Relaxed surfaces of Nd6Fe2Ga (Immm)

Miller indices refer to the conventional cell with roughly a = 9.8 Å, b = 9.9 Å, c = 10.3 Å. A slab's termination, or an adsorbate's site, needn't be the most stable one. Unless it was free, the lattice is the bulk crystal's, which may come from another functional.

A (100) slab (16 Fe, 8 Ga and 48 Nd atoms), relaxed in r2SCAN:
72
Lattice="10.0497 0 0 0 10.2051 0 0 0 34.6667" pbc="T T F"
Nd 5.025 1.852 7.961
Nd 5.025 8.353 7.961
Nd 2.846 5.103 8.435
Nd 7.204 5.103 8.435
Nd 1.99 2.083 9.846
Nd 8.059 2.083 9.846
Nd 1.99 8.122 9.846
Nd 8.059 8.122 9.846
Fe 5.025 3.934 9.948
Fe 5.025 6.272 9.948
Fe 3.944 0 9.965
Fe 6.106 0 9.965
Ga 0 5.103 10.077
Ga 0 0 10.652
Nd 5.025 1.897 11.994
Nd 5.025 8.308 11.994
Nd 3.133 5.103 12.077
Nd 6.917 5.103 12.077
Nd 0 3.159 12.769
Nd 0 7.046 12.769
Nd 1.985 0 12.96
Nd 8.064 0 12.96
Fe 1.129 5.103 14.847
Ga 5.025 5.103 14.789
Fe 8.921 5.103 14.847
Ga 5.025 0 14.872
Fe 0 1.13 14.95
Nd 2.968 2.813 14.884
Nd 7.082 2.813 14.884
Nd 2.968 7.392 14.884
Nd 7.082 7.392 14.884
Fe 0 9.075 14.95
Nd 0 3.255 16.955
Nd 0 6.95 16.955
Nd 1.829 0 17.079
Nd 8.22 0 17.079
Nd 3.196 5.103 17.589
Nd 6.854 5.103 17.589
Nd 5.025 1.847 17.714
Nd 5.025 8.358 17.714
Fe 5.025 3.973 19.719
Fe 5.025 6.233 19.719
Fe 3.896 0 19.822
Fe 6.154 0 19.822
Nd 2.057 2.29 19.784
Nd 7.992 2.29 19.784
Ga 0 5.103 19.796
Nd 2.057 7.915 19.784
Nd 7.992 7.915 19.784
Ga 0 0 19.878
Nd 3.04 5.103 21.709
Nd 7.01 5.103 21.709
Nd 5.025 1.943 21.9
Nd 5.025 8.262 21.9
Nd 1.892 0 22.591
Nd 8.158 0 22.591
Nd 0 3.206 22.674
Nd 0 6.999 22.674
Ga 5.025 5.103 24.017
Ga 5.025 0 24.591
Fe 0 1.169 24.72
Fe 1.081 5.103 24.703
Fe 8.969 5.103 24.703
Fe 0 9.036 24.72
Nd 3.034 3.019 24.822
Nd 7.015 3.019 24.822
Nd 3.034 7.186 24.822
Nd 7.015 7.186 24.822
Nd 2.179 0 26.233
Nd 7.871 0 26.233
Nd 0 3.251 26.707
Nd 0 6.954 26.707

A (110) slab (16 Fe, 8 Ga and 48 Nd atoms), relaxed in r2SCAN:
72
Lattice="10.2051 0 0 0 14.0478 0 0 0 29.5638" pbc="T T F"
Nd 0 3.901 8.497
Nd 5.103 10.344 8.501
Ga 0 0.865 8.644
Ga 5.103 13.306 8.601
Nd 3.057 1.713 9.209
Nd 7.148 1.713 9.209
Nd 1.954 8.73 9.277
Nd 8.251 8.73 9.277
Nd 1.928 12.34 9.673
Nd 8.277 12.34 9.673
Nd 3.239 5.273 9.806
Nd 6.966 5.273 9.806
Fe 0 10.142 10.626
Fe 5.103 3.188 10.705
Fe 1.156 3.688 11.142
Fe 9.049 3.688 11.142
Fe 3.936 10.713 11.126
Fe 6.27 10.713 11.126
Nd 0 6.454 11.199
Nd 5.103 7.997 11.46
Nd 5.103 13.561 11.461
Nd 0 0.91 11.592
Fe 0 11.756 12.13
Fe 5.103 4.83 12.206
Nd 3.232 2.391 12.767
Nd 6.973 2.391 12.767
Nd 1.837 9.364 12.76
Nd 8.368 9.364 12.76
Nd 2.72 5.936 13.383
Nd 7.485 5.936 13.383
Nd 2.268 12.891 13.374
Nd 7.937 12.891 13.374
Nd 5.103 10.539 14.011
Nd 0 3.515 14.076
Ga 0 7.302 14.73
Ga 5.103 7.348 14.698
Ga 5.103 0.394 14.833
Ga 0 0.351 14.866
Nd 5.103 4.182 15.487
Nd 0 11.206 15.551
Nd 2.384 1.76 16.18
Nd 7.821 1.76 16.18
Nd 2.831 8.853 16.186
Nd 7.374 8.853 16.186
Nd 1.871 5.306 16.796
Nd 8.334 5.306 16.796
Nd 3.266 12.38 16.8
Nd 6.939 12.38 16.8
Fe 0 2.865 17.355
Fe 5.103 9.987 17.429
Nd 5.103 6.787 17.97
Nd 0 8.182 18.107
Nd 0 13.747 18.102
Nd 5.103 1.242 18.364
Fe 3.946 4.008 18.422
Fe 6.259 4.008 18.422
Fe 1.167 11.031 18.434
Fe 9.038 11.031 18.434
Fe 0 4.507 18.857
Fe 5.103 11.6 18.934
Nd 1.864 2.422 19.756
Nd 8.341 2.422 19.756
Nd 3.175 9.403 19.888
Nd 7.03 9.403 19.888
Nd 3.148 13.013 20.284
Nd 7.057 13.013 20.284
Nd 2.046 5.98 20.356
Nd 8.159 5.98 20.356
Ga 5.103 6.829 20.918
Ga 0 8.432 20.967
Nd 5.103 3.793 21.067
Nd 0 11.396 21.059

A (011) slab (16 Fe, 8 Ga and 48 Nd atoms), relaxed in r2SCAN with the first 28 atoms held:
72
Lattice="9.8155 0 0 0 14.3227 0 0 0 28.872" pbc="T T F"
Fe 0 4.559 11.818
Fe 4.908 11.72 11.818
Nd 4.908 0.381 12.189
Nd 0 7.543 12.189
Ga 4.908 3.746 12.644
Ga 0 10.907 12.644
Nd 4.908 7.11 13.098
Nd 0 14.271 13.098
Fe 0 2.932 13.47
Fe 4.908 10.093 13.47
Nd 2.039 5.074 13.952
Nd 7.777 5.074 13.952
Nd 2.869 12.235 13.952
Nd 6.947 12.235 13.952
Nd 2.696 1.503 14.921
Nd 7.119 1.503 14.921
Nd 2.212 8.665 14.921
Nd 7.604 8.665 14.921
Fe 0 6.591 15.446
Fe 4.908 13.752 15.446
Nd 4.908 4.252 16
Nd 0 11.413 16
Ga 0 0.22 16.224
Ga 4.908 7.381 16.224
Nd 0 3.349 16.447
Nd 4.908 10.511 16.447
Fe 4.908 1.01 17.002
Fe 0 8.171 17.002
Nd 2.114 1.155 7.85
Nd 7.701 1.155 7.85
Nd 2.794 8.317 7.85
Nd 7.022 8.317 7.85
Fe 4.908 6.27 8.452
Fe 0 13.431 8.452
Nd 0 4.247 8.848
Nd 4.908 11.408 8.848
Ga 4.908 0.284 9.058
Ga 0 7.445 9.058
Nd 4.908 3.334 9.378
Nd 0 10.496 9.378
Fe 0 0.928 9.762
Fe 4.908 8.09 9.762
Nd 2.713 5.961 10.455
Nd 7.102 5.961 10.455
Nd 2.194 13.122 10.455
Nd 7.621 13.122 10.455
Nd 2.047 2.42 11.319
Nd 7.768 2.42 11.319
Nd 2.86 9.581 11.319
Nd 6.955 9.581 11.319
Nd 2.167 6.141 17.527
Nd 7.648 6.141 17.527
Nd 2.741 13.302 17.527
Nd 7.075 13.302 17.527
Nd 2.737 2.523 18.326
Nd 7.079 2.523 18.326
Nd 2.171 9.684 18.326
Nd 7.644 9.684 18.326
Fe 4.908 5.61 18.472
Fe 0 12.771 18.472
Fe 4.908 3.565 19.488
Ga 0 4.287 19.474
Fe 0 10.727 19.488
Ga 4.908 11.448 19.474
Nd 0 0.895 19.692
Nd 4.908 8.057 19.692
Nd 4.908 0.423 20.139
Nd 0 7.584 20.139
Nd 3.021 4.936 20.811
Nd 6.795 4.936 20.811
Nd 1.887 12.097 20.811
Nd 7.929 12.097 20.811

A (010) slab (16 Fe, 8 Ga and 48 Nd atoms), relaxed in r2SCAN:
72
Lattice="9.8155 0 0 0 10.2051 0 0 0 36.5711" pbc="T T F"
Nd 4.908 3.04 8.038
Nd 4.908 7.166 8.038
Nd 2.723 0 8.998
Nd 7.093 0 8.998
Fe 4.908 5.103 9.922
Fe 4.908 1.182 10.549
Fe 4.908 9.023 10.549
Ga 0 0 10.723
Nd 2.658 3.302 10.701
Nd 7.158 3.302 10.701
Nd 2.658 6.903 10.701
Nd 7.158 6.903 10.701
Ga 0 5.103 11.466
Fe 4.908 5.103 12.131
Nd 2.793 0 12.546
Nd 7.023 0 12.546
Nd 0 2.268 12.817
Nd 0 7.937 12.817
Nd 4.908 2.727 13.668
Nd 4.908 7.479 13.668
Nd 2.146 5.103 13.974
Nd 7.669 5.103 13.974
Fe 0 0 14.632
Ga 4.908 0 15.717
Ga 4.908 5.103 15.702
Nd 2.069 1.851 15.785
Nd 7.746 1.851 15.785
Nd 2.069 8.355 15.785
Nd 7.746 8.355 15.785
Fe 0 3.973 15.851
Fe 0 6.232 15.851
Fe 0 0 16.921
Nd 2.192 5.103 17.624
Nd 7.623 5.103 17.624
Nd 4.908 2.771 17.794
Nd 4.908 7.434 17.794
Nd 0 2.332 18.777
Nd 0 7.873 18.777
Nd 2.716 0 18.946
Nd 7.1 0 18.946
Fe 4.908 5.103 19.65
Fe 4.908 1.129 20.72
Fe 4.908 9.076 20.72
Nd 2.838 3.252 20.785
Nd 6.977 3.252 20.785
Nd 2.838 6.953 20.785
Nd 6.977 6.953 20.785
Ga 0 0 20.868
Ga 0 5.103 20.854
Fe 4.908 5.103 21.939
Nd 2.762 0 22.596
Nd 7.054 0 22.596
Nd 0 2.376 22.903
Nd 0 7.829 22.903
Nd 4.908 2.834 23.754
Nd 4.908 7.371 23.754
Nd 2.115 5.103 24.025
Nd 7.701 5.103 24.025
Fe 0 0 24.439
Ga 4.908 0 25.106
Ga 4.908 5.103 25.847
Nd 2.25 1.801 25.869
Nd 7.566 1.801 25.869
Nd 2.25 8.404 25.869
Nd 7.566 8.404 25.869
Fe 0 3.92 26.022
Fe 0 6.285 26.022
Fe 0 0 26.648
Nd 2.185 5.103 27.572
Nd 7.631 5.103 27.572
Nd 0 2.063 28.533
Nd 0 8.142 28.533
